Relaxed structures: R-3m PtCoO2(0001) on Pm-3n V3Sn(110)

10 cells of PtCoO2(0001) on 2 of V3Sn(110), with [10-10] along [001]; the film is strained by +1.1% and −1.0% in the plane and +0.2% along its normal. The learned potential PET-MAD placed the film on the substrate, for up to three pairs of terminations. DFT then relaxed up to 6 Å on each side of the interface, with the rest of the substrate held and the rest of the film rigid, and the same atoms of each slab alone.

The interface (20 Co, 40 O, 20 Pt, 16 Sn and 48 V atoms), relaxed in r2SCAN+rVV10:
144
Lattice="4.9276 0 0 0 13.9374 0 0 0 38.4" pbc="T T F"
Sn 0.003 0.011 6.925
Sn 2.466 3.467 6.927
Sn 0.003 6.98 6.925
Sn 2.466 10.435 6.927
V 0.002 4.309 7.868
V 2.465 6.139 7.872
V 0.002 11.278 7.868
V 2.465 13.108 7.872
V 1.23 1.741 8.759
V 3.698 1.738 8.761
V 1.23 8.71 8.759
V 3.698 8.707 8.761
V 2.461 4.414 9.517
V 4.924 6.039 9.515
V 2.461 11.383 9.517
V 4.924 13.008 9.515
Sn 4.926 3.485 10.463
Sn 2.461 6.967 10.464
Sn 4.926 10.454 10.463
Sn 2.461 13.936 10.464
V 4.925 0.873 11.291
V 2.461 2.613 11.292
V 4.925 7.842 11.291
V 2.461 9.582 11.292
V 1.232 5.226 12.169
V 3.696 5.226 12.169
V 1.232 12.195 12.169
V 3.696 12.195 12.169
V 2.464 0.871 13.04
V 0 2.613 13.04
V 2.464 7.84 13.04
V 0 9.582 13.04
Sn 0 0 13.912
Sn 2.464 3.484 13.912
Sn 0 6.969 13.912
Sn 2.464 10.453 13.912
V 0.005 4.354 14.756
V 2.469 6.099 14.756
V 4.921 11.323 14.755
V 2.457 13.068 14.755
V 1.228 1.746 15.638
V 3.691 8.706 15.637
V 3.695 1.744 15.666
V 1.231 8.708 15.667
V 2.559 4.334 16.513
V 0.095 6.119 16.513
V 2.361 11.311 16.517
V 4.827 13.078 16.517
Sn 0.092 3.541 17.374
Sn 2.556 6.912 17.374
Sn 4.827 10.501 17.37
Sn 2.366 13.888 17.371
V 4.846 0.937 18.181
V 2.536 2.548 18.189
V 0.073 7.904 18.19
V 2.379 9.514 18.181
V 3.444 12.124 19.247
V 0.98 12.264 19.247
V 1.474 5.161 19.261
V 3.937 5.29 19.261
V 2.31 0.817 19.978
V 0.138 2.667 19.979
V 2.601 7.785 19.98
V 4.774 9.635 19.977
Pt 4.593 0.107 20.581
Pt 2.782 3.373 20.592
Pt 0.318 7.078 20.591
Pt 2.129 10.344 20.582
Pt 0.474 4.505 21.614
Pt 2.938 5.947 21.614
Pt 4.429 11.482 21.618
Pt 1.965 12.906 21.619
Pt 1.216 1.729 21.953
Pt 3.681 8.723 21.953
O 3.812 0.361 23.839
O 3.753 3.134 23.84
O 1.207 4.533 23.783
O 3.67 5.919 23.783
O 1.291 7.32 23.842
O 1.348 10.091 23.84
O 3.864 11.499 23.788
O 1.401 12.891 23.789
O 1.318 1.759 23.926
O 3.782 8.694 23.926
Co 0.499 0.33 24.803
Co 2.979 1.739 24.809
Co 0.438 3.156 24.812
Co 2.898 4.514 24.763
Co 0.434 5.939 24.761
Co 2.903 7.297 24.813
Co 0.514 8.713 24.809
Co 2.963 10.123 24.804
Co 0.54 11.488 24.774
Co 3.005 12.902 24.774
O 2.146 0.325 25.768
O 4.592 1.729 25.777
O 2.1 3.14 25.769
O 4.524 4.542 25.753
O 2.059 5.912 25.753
O 4.565 7.311 25.77
O 2.127 8.723 25.776
O 4.611 10.128 25.769
O 2.152 11.51 25.759
O 4.616 12.88 25.759
Pt 2.118 0.349 27.762
Pt 4.582 1.743 27.762
Pt 2.118 3.136 27.762
Pt 4.582 4.53 27.762
Pt 2.118 5.924 27.762
Pt 4.582 7.318 27.762
Pt 2.118 8.711 27.762
Pt 4.582 10.105 27.762
Pt 2.118 11.499 27.762
Pt 4.582 12.893 27.762
O 2.121 0.35 29.734
O 4.585 1.744 29.734
O 2.121 3.138 29.734
O 4.585 4.531 29.734
O 2.121 5.925 29.734
O 4.585 7.319 29.734
O 2.121 8.712 29.734
O 4.585 10.106 29.734
O 2.121 11.5 29.734
O 4.585 12.894 29.734
Co 3.754 0.351 30.731
Co 1.29 1.745 30.731
Co 3.754 3.139 30.731
Co 1.29 4.532 30.731
Co 3.754 5.926 30.731
Co 1.29 7.32 30.731
Co 3.754 8.714 30.731
Co 1.29 10.107 30.731
Co 3.754 11.501 30.731
Co 1.29 12.895 30.731
O 0.463 0.352 31.601
O 2.927 1.746 31.601
O 0.463 3.139 31.601
O 2.927 4.533 31.601
O 0.463 5.927 31.601
O 2.927 7.321 31.601
O 0.463 8.714 31.601
O 2.927 10.108 31.601
O 0.463 11.502 31.601
O 2.927 12.895 31.601

The strained slab of R-3m PtCoO2(0001) alone (20 Co, 40 O and 20 Pt atoms), relaxed in r2SCAN+rVV10:
80
Lattice="4.9276 0 0 0 13.9374 0 0 0 23.04" pbc="T T F"
Pt 3.666 0.337 6.632
Pt 1.202 1.731 6.632
Pt 3.666 3.125 6.632
Pt 1.202 4.518 6.632
Pt 3.666 5.912 6.632
Pt 1.202 7.306 6.632
Pt 3.666 8.7 6.632
Pt 1.202 10.093 6.632
Pt 3.666 11.487 6.632
Pt 1.202 12.881 6.632
O 3.674 0.335 8.666
O 1.211 1.728 8.666
O 3.674 3.122 8.666
O 1.211 4.516 8.666
O 3.674 5.91 8.666
O 1.211 7.303 8.666
O 3.674 8.697 8.666
O 1.211 10.091 8.666
O 3.674 11.485 8.666
O 1.211 12.878 8.666
Co 0.38 0.335 9.63
Co 2.844 1.728 9.63
Co 0.38 3.122 9.63
Co 2.844 4.516 9.63
Co 0.38 5.91 9.63
Co 2.844 7.303 9.63
Co 0.38 8.697 9.63
Co 2.844 10.091 9.63
Co 0.38 11.485 9.63
Co 2.844 12.878 9.63
O 2.014 0.335 10.602
O 4.478 1.728 10.602
O 2.014 3.122 10.602
O 4.478 4.516 10.602
O 2.014 5.91 10.602
O 4.478 7.303 10.602
O 2.014 8.697 10.602
O 4.478 10.091 10.602
O 2.014 11.485 10.602
O 4.478 12.878 10.602
Pt 2.016 0.335 12.606
Pt 4.48 1.729 12.606
Pt 2.016 3.123 12.606
Pt 4.48 4.516 12.606
Pt 2.016 5.91 12.606
Pt 4.48 7.304 12.606
Pt 2.016 8.697 12.606
Pt 4.48 10.091 12.606
Pt 2.016 11.485 12.606
Pt 4.48 12.879 12.606
O 2.019 0.336 14.577
O 4.483 1.73 14.577
O 2.019 3.124 14.577
O 4.483 4.517 14.577
O 2.019 5.911 14.577
O 4.483 7.305 14.577
O 2.019 8.698 14.577
O 4.483 10.092 14.577
O 2.019 11.486 14.577
O 4.483 12.88 14.577
Co 3.651 0.337 15.574
Co 1.188 1.731 15.574
Co 3.651 3.125 15.574
Co 1.188 4.519 15.574
Co 3.651 5.912 15.574
Co 1.188 7.306 15.574
Co 3.651 8.7 15.574
Co 1.188 10.093 15.574
Co 3.651 11.487 15.574
Co 1.188 12.881 15.574
O 0.361 0.338 16.444
O 2.824 1.732 16.444
O 0.361 3.125 16.444
O 2.824 4.519 16.444
O 0.361 5.913 16.444
O 2.824 7.307 16.444
O 0.361 8.7 16.444
O 2.824 10.094 16.444
O 0.361 11.488 16.444
O 2.824 12.882 16.444

The interface (20 Co, 40 O, 20 Pt, 16 Sn and 48 V atoms), relaxed in r2SCAN+rVV10:
144
Lattice="4.9276 0 0 0 13.9374 0 0 0 38.4" pbc="T T F"
Sn 0.034 0.088 6.68
Sn 0.034 7.057 6.68
V 0.025 4.43 7.744
V 2.497 6.261 7.713
V 0.025 11.399 7.744
V 2.497 13.23 7.713
V 1.261 1.73 8.625
V 3.685 1.718 8.616
V 1.261 8.699 8.625
V 3.685 8.687 8.616
V 2.461 4.391 9.165
V 2.461 11.36 9.165
V 0.003 6.047 9.274
V 0.003 13.016 9.274
Sn 4.925 3.514 10.281
Sn 2.468 6.914 10.31
Sn 4.925 10.482 10.281
Sn 2.468 13.883 10.31
V 0.005 0.89 11.09
V 2.461 2.611 11.061
V 0.005 7.859 11.09
V 2.461 9.579 11.061
V 1.222 5.217 12.027
V 3.713 5.215 12.03
V 1.222 12.185 12.027
V 3.713 12.184 12.03
V 2.464 0.871 12.839
V 0 2.613 12.839
V 2.464 7.84 12.839
V 0 9.582 12.839
Sn 0 0 13.71
Sn 2.464 3.484 13.71
Sn 0 6.969 13.71
Sn 2.464 10.453 13.71
V 0 4.355 14.581
V 2.464 6.098 14.581
V 0 11.324 14.581
V 2.464 13.066 14.581
V 3.648 1.669 15.491
V 1.15 1.791 15.524
V 1.25 8.658 15.497
V 3.74 8.749 15.53
V 2.328 4.346 16.238
V 0.095 6.19 16.288
V 2.545 11.289 16.258
V 4.806 13.147 16.291
Sn 4.772 3.675 17.224
Sn 0.092 10.626 17.227
Sn 2.578 6.829 17.341
Sn 2.327 13.801 17.343
V 4.792 1.062 17.823
V 2.361 2.504 17.808
V 0.102 8.035 17.882
V 2.495 9.441 17.866
V 3.877 5.652 19.586
V 1.028 12.589 19.608
Sn 1.401 4.243 19.703
Sn 3.458 11.237 19.709
V 3.727 0.058 19.788
V 1.417 1.329 19.832
V 3.837 2.688 19.79
V 1.234 6.987 19.781
V 0.975 9.717 19.837
V 3.552 8.271 19.872
Pt 4.592 1.375 21.845
Pt 4.537 4.181 21.838
Pt 4.546 6.922 21.815
Pt 2.075 13.858 21.831
Pt 2.169 2.704 21.877
Pt 2.154 5.609 21.866
Pt 1.976 8.374 21.855
Pt 4.431 9.702 21.898
Pt 1.92 11.136 21.876
Pt 4.553 12.593 21.872
O 4.533 1.373 24.016
O 2.063 2.773 24.023
O 4.534 4.159 24.008
O 2.062 5.552 24.008
O 4.522 6.95 24.002
O 2.048 8.343 24.017
O 4.498 9.742 24.032
O 2.047 11.126 24.023
O 4.508 12.512 24.023
O 2.064 13.911 24.014
Co 1.233 1.372 24.979
Co 3.698 2.768 24.978
Co 1.231 4.16 24.975
Co 3.694 5.553 24.972
Co 1.223 6.946 24.974
Co 3.683 8.338 24.98
Co 1.217 9.734 24.985
Co 3.68 11.129 24.986
Co 1.222 12.523 24.982
Co 3.691 13.916 24.98
O 2.866 1.375 25.945
O 0.402 2.766 25.945
O 2.866 4.162 25.944
O 0.396 5.555 25.942
O 2.857 6.942 25.943
O 0.389 8.336 25.945
O 2.849 9.729 25.949
O 0.389 11.129 25.949
O 2.854 12.527 25.948
O 0.397 13.918 25.946
Pt 2.861 1.373 27.947
Pt 0.397 2.766 27.947
Pt 2.861 4.16 27.947
Pt 0.397 5.554 27.947
Pt 2.861 6.948 27.947
Pt 0.397 8.341 27.947
Pt 2.861 9.735 27.947
Pt 0.397 11.129 27.947
Pt 2.861 12.523 27.947
Pt 0.397 13.916 27.947
O 2.864 1.374 29.918
O 0.4 2.768 29.918
O 2.864 4.161 29.918
O 0.4 5.555 29.918
O 2.864 6.949 29.918
O 0.4 8.342 29.918
O 2.864 9.736 29.918
O 0.4 11.13 29.918
O 2.864 12.524 29.918
O 0.4 13.917 29.918
Co 4.496 1.375 30.915
Co 2.033 2.769 30.915
Co 4.496 4.162 30.915
Co 2.033 5.556 30.915
Co 4.496 6.95 30.915
Co 2.033 8.344 30.915
Co 4.496 9.737 30.915
Co 2.033 11.131 30.915
Co 4.496 12.525 30.915
Co 2.033 13.919 30.915
O 1.206 1.376 31.785
O 3.67 2.769 31.785
O 1.206 4.163 31.785
O 3.67 5.557 31.785
O 1.206 6.951 31.785
O 3.67 8.344 31.785
O 1.206 9.738 31.785
O 3.67 11.132 31.785
O 1.206 12.525 31.785
O 3.67 13.919 31.785
